Relaxed structures: Fm-3m Ag(100) on Pa-3 RuTe2(100)

5 cells of Ag(100) on 1 of RuTe2(100), with [031] along [010]; the film is strained by −0.6% and −0.6% in the plane and +0.8% along its normal. The learned potential PET-MAD placed the film on the substrate, for up to three pairs of terminations. DFT then relaxed up to 6 Å on each side of the interface, with the rest of the substrate held and the rest of the film rigid, and the same atoms of each slab alone.

The interface (30 Ag, 14 Ru and 28 Te atoms), relaxed in r2SCAN+rVV10:
72
Lattice="6.4169 0 0 0 6.4169 0 0 0 48" pbc="T T F"
Te 5.562 2.361 7.342
Te 4.054 5.566 7.341
Ru 6.342 0.066 8.311
Ru 3.275 3.271 8.311
Te 2.391 0.839 8.893
Te 0.813 4.051 8.888
Te 5.585 0.839 10.58
Te 4.038 4.048 10.578
Ru 6.411 3.206 11.367
Ru 3.214 6.415 11.367
Te 2.395 2.395 12.18
Te 0.814 5.603 12.18
Te 5.603 2.395 13.761
Te 4.022 5.603 13.761
Ru 0 0 14.575
Ru 3.208 3.208 14.575
Te 2.395 0.814 15.389
Te 0.814 4.022 15.389
Te 5.603 0.814 16.969
Te 4.022 4.022 16.969
Ru 3.208 0 17.783
Ru 0 3.208 17.783
Te 2.395 2.395 18.597
Te 0.814 5.603 18.597
Te 5.603 2.395 20.178
Te 4.022 5.603 20.178
Ru 0 0 20.992
Ru 3.208 3.208 20.992
Te 2.395 0.814 21.806
Te 0.814 4.022 21.806
Te 5.591 0.825 23.375
Te 4.031 4.043 23.368
Ru 3.206 0.004 24.212
Ru 6.413 3.207 24.212
Te 2.394 2.407 24.979
Te 0.805 5.605 25.011
Te 5.561 2.345 26.601
Te 4.05 5.558 26.621
Ru 3.199 3.192 27.309
Ru 6.415 6.391 27.367
Te 2.339 0.89 28.053
Te 0.871 4.064 28.144
Ag 5.159 5.092 30.108
Ag 3.955 1.202 30.294
Ag 6.412 2.458 30.305
Ag 2.726 3.757 30.277
Ag 1.256 6.335 30.385
Ag 5.804 0.549 32.334
Ag 4.545 3.146 32.324
Ag 0.687 4.398 32.339
Ag 3.261 5.685 32.321
Ag 1.977 1.855 32.363
Ag 3.9 1.198 34.393
Ag 0.037 2.487 34.394
Ag 2.618 3.772 34.405
Ag 5.176 5.054 34.394
Ag 1.327 6.331 34.389
Ag 5.819 0.561 36.446
Ag 1.968 1.845 36.446
Ag 4.535 3.128 36.446
Ag 0.685 4.411 36.446
Ag 3.252 5.695 36.446
Ag 3.891 1.202 38.511
Ag 0.041 2.485 38.511
Ag 2.607 3.768 38.511
Ag 5.174 5.052 38.511
Ag 1.324 6.335 38.511
Ag 5.815 0.561 40.537
Ag 1.964 1.844 40.537
Ag 4.531 3.128 40.537
Ag 0.681 4.411 40.537
Ag 3.248 5.694 40.537

The slab of Pa-3 RuTe2(100) alone (14 Ru and 28 Te atoms), relaxed in r2SCAN+rVV10:
42
Lattice="6.4169 0 0 0 6.4169 0 0 0 34.56" pbc="T T F"
Te 5.562 2.361 6.837
Te 4.054 5.566 6.836
Ru 6.342 0.066 7.805
Ru 3.275 3.271 7.805
Te 2.391 0.839 8.387
Te 0.813 4.051 8.383
Te 5.585 0.839 10.075
Te 4.038 4.048 10.073
Ru 6.411 3.206 10.861
Ru 3.214 6.415 10.861
Te 2.395 2.395 11.675
Te 0.814 5.603 11.675
Te 5.603 2.395 13.255
Te 4.022 5.603 13.255
Ru 0 0 14.069
Ru 3.208 3.208 14.069
Te 2.395 0.814 14.883
Te 0.814 4.022 14.883
Te 5.603 0.814 16.464
Te 4.022 4.022 16.464
Ru 3.208 0 17.278
Ru 0 3.208 17.278
Te 2.395 2.395 18.091
Te 0.814 5.603 18.091
Te 5.603 2.395 19.672
Te 4.022 5.603 19.672
Ru 0 0 20.486
Ru 3.208 3.208 20.486
Te 2.395 0.814 21.3
Te 0.814 4.022 21.3
Te 5.6 0.816 22.881
Te 4.025 4.025 22.881
Ru 3.207 0.006 23.704
Ru 0.001 3.214 23.704
Te 2.388 2.384 24.495
Te 0.82 5.592 24.495
Te 5.599 2.387 26.141
Te 4.026 5.595 26.141
Ru 3.156 3.172 26.758
Ru 0.053 6.381 26.758
Te 2.354 0.89 27.695
Te 0.855 4.099 27.695

The strained slab of Fm-3m Ag(100) alone (30 Ag atoms), relaxed in r2SCAN+rVV10:
30
Lattice="6.4169 0 0 0 6.4169 0 0 0 24" pbc="T T F"
Ag 3.846 1.238 6.881
Ag 6.412 2.521 6.881
Ag 2.562 3.805 6.881
Ag 5.129 5.088 6.881
Ag 1.279 6.371 6.881
Ag 5.772 0.596 8.908
Ag 1.922 1.879 8.908
Ag 4.489 3.162 8.908
Ag 0.638 4.446 8.908
Ag 3.205 5.729 8.908
Ag 3.849 1.237 10.972
Ag 6.415 2.52 10.972
Ag 2.565 3.804 10.972
Ag 5.132 5.087 10.972
Ag 1.282 6.371 10.972
Ag 5.775 0.596 13.028
Ag 1.925 1.879 13.028
Ag 4.492 3.162 13.028
Ag 0.642 4.446 13.028
Ag 3.208 5.729 13.028
Ag 3.847 1.236 15.093
Ag 6.414 2.519 15.093
Ag 2.564 3.803 15.093
Ag 5.131 5.086 15.093
Ag 1.281 6.37 15.093
Ag 5.771 0.595 17.118
Ag 1.921 1.879 17.118
Ag 4.488 3.162 17.118
Ag 0.638 4.446 17.118
Ag 3.204 5.729 17.118
